Relaxed point defects in Mo2Si (I4/mcm)

Each is one defect in a periodic cell, named by the atoms that it adds and removes. Nearby atoms may have rearranged, and its site needn't be the most stable one. Unless it was free, the lattice is the bulk crystal's, which may come from another functional.

One interstitial N atom (Mo64NSi32), relaxed in PBEsol with the lattice free:
97
Lattice="-11.8446 0 0 5.9223 5.9223 -9.8079 23.6891 -0.0001 -19.6159" pbc="T T T"
Si 17.7 5.916 -28.208
N 20.725 5.916 -28.208
Si 23.75 5.916 -28.208
Mo 19.673 4.864 -26.975
Mo 25.729 4.972 -26.976
Si 23.706 5.894 -25.748
Mo 18.695 3.886 -24.504
Mo 24.624 3.871 -24.522
Mo 15.734 4.987 -24.53
Mo 21.649 4.992 -24.525
Si 14.811 2.957 -23.303
Si 20.733 2.953 -23.305
Si 11.843 5.907 -23.305
Mo 18.702 2.039 -22.087
Mo 24.618 2.023 -22.105
Mo 16.848 3.893 -22.087
Mo 22.763 3.878 -22.087
Mo 13.873 4.985 -22.079
Mo 19.801 4.992 -22.071
Si 14.824 2.975 -20.861
Si 20.731 2.961 -20.859
Si 11.836 5.91 -20.859
Mo 19.807 0.937 -19.632
Mo 13.751 1.045 -19.634
Mo 10.915 2.032 -19.633
Mo 16.894 2.085 -19.649
Mo 12.764 3.881 -19.633
Mo 18.69 3.881 -19.631
Mo 9.82 4.976 -19.621
Mo 15.746 4.998 -19.632
Si 8.88 2.955 -18.4
Si 14.803 3.018 -18.4
Si 5.92 5.916 -18.4
Si 11.841 5.916 -18.4
Mo 9.798 0.937 -17.168
Mo 15.854 1.045 -17.167
Mo 18.69 2.032 -17.168
Mo 12.711 2.085 -17.152
Mo 10.915 3.881 -17.17
Mo 16.841 3.881 -17.168
Mo 7.94 4.976 -17.18
Mo 13.859 4.998 -17.169
Si 11.821 0.015 -15.94
Si 8.874 2.961 -15.942
Si 14.781 2.975 -15.94
Si 5.925 5.91 -15.942
Mo 7.949 0.923 -14.722
Mo 13.879 0.917 -14.717
Mo 4.987 2.023 -14.696
Mo 10.903 2.039 -14.714
Mo 6.842 3.878 -14.713
Mo 12.757 3.893 -14.714
Mo 3.887 4.985 -14.722
Mo 9.805 4.992 -14.73
Si 11.84 0.002 -13.498
Si 2.95 2.957 -13.497
Si 8.872 2.953 -13.495
Si 5.917 5.907 -13.495
Mo 3.882 0.918 -12.263
Mo 9.81 0.925 -12.271
Mo 6.835 2.016 -12.279
Mo 12.764 2.032 -12.28
Mo 4.981 3.871 -12.279
Mo 10.91 3.886 -12.297
Mo 2.027 4.987 -12.271
Mo 7.956 4.992 -12.276
Si 11.847 -0.001 -11.051
Si 2.952 2.949 -11.051
Si 8.859 2.934 -11.053
Si 5.899 5.895 -11.053
Mo 2.018 0.934 -9.813
Mo 7.937 0.911 -9.824
Mo -0.926 2.028 -9.825
Mo 4.993 2.028 -9.823
Mo 6.789 3.824 -9.841
Mo 0.923 3.878 -9.825
Mo -1.913 4.864 -9.826
Mo 3.876 4.972 -9.824
Si -2.964 2.891 -8.592
Si 2.958 2.954 -8.592
Mo -2.021 0.911 -7.361
Mo 3.898 0.934 -7.372
Mo 0.923 2.028 -7.362
Mo 6.842 2.028 -7.36
Mo 4.993 3.878 -7.36
Mo -0.873 3.824 -7.344
Si 5.913 -0.001 -6.134
Si -2.943 2.934 -6.132
Si 2.964 2.949 -6.134
Mo -3.893 0.925 -4.914
Mo 2.034 0.918 -4.922
Mo -6.848 2.032 -4.905
Mo -0.919 2.016 -4.906
Si -5.924 0.002 -3.687
Mo -7.963 0.917 -2.468
Mo -2.033 0.923 -2.463
Si -5.905 0.015 -1.245
